Relaxed crystal structures

Sb2Se2S (Pnma), relaxed in r2SCAN+D4:
{"group": "Pnma", "cell": {"a": 12.121, "b": 3.942, "c": 11.504}, "sites": [["Sb", "4c", 0.0317, 0.25, 0.1763], ["Sb", "4c", 0.3607, 0.25, 0.9716], ["S", "4c", 0.043, 0.25, 0.621], ["Se", "4c", 0.2072, 0.25, 0.3141], ["Se", "4c", 0.3731, 0.25, 0.5572]]}
